Relaxed crystal structures

BaMoTeO5F2 (P21/c), relaxed in r2SCAN:
{"group": "P2_1/c", "cell": {"a": 5.46, "b": 10.113, "c": 12.326, "beta": 115.94}, "sites": [["Ba", "4e", 0.0822, 0.0411, 0.346], ["Mo", "4e", 0.3833, 0.2383, 0.644], ["Te", "4e", 0.4311, 0.6136, 0.5688], ["O", "4e", 0.2771, 0.1008, 0.1481], ["O", "4e", 0.2874, 0.1634, 0.759], ["O", "4e", 0.2699, 0.7408, 0.765], ["O", "4e", 0.2898, 0.5155, 0.4054], ["O", "4e", 0.4062, 0.2483, 0.9862], ["F", "4e", 0.0099, 0.6718, 0.9746], ["F", "4e", 0.4175, 0.0336, 0.6016]]}

Te5O4F22 (I41/a), relaxed in r2SCAN:
{"group": "I4_1/a", "origin": 2, "cell": {"a": 9.737, "c": 19.901}, "sites": [["Te", "4a", 0, 0.25, 0.125], ["Te", "16f", 0.216, 0.0383, 0.8485], ["O", "16f", 0.06, 0.436, 0.124], ["F", "8e", 0, 0.25, 0.0321], ["F", "16f", 0.0822, 0.4166, 0.3388], ["F", "16f", 0.1099, 0.1259, 0.7853], ["F", "16f", 0.1049, 0.1127, 0.5737], ["F", "16f", 0.1595, 0.4828, 0.9645], ["F", "16f", 0.1744, 0.0466, 0.4116]]}

Ba2TeF2 (P-3m1), relaxed in r2SCAN:
{"group": "P-3m1", "cell": {"a": 4.62, "c": 7.846}, "sites": [["Ba", "2d", "1/3", "2/3", 0.2777], ["F", "2d", "1/3", "2/3", 0.6122], ["Te", "1a", 0, 0, 0]]}
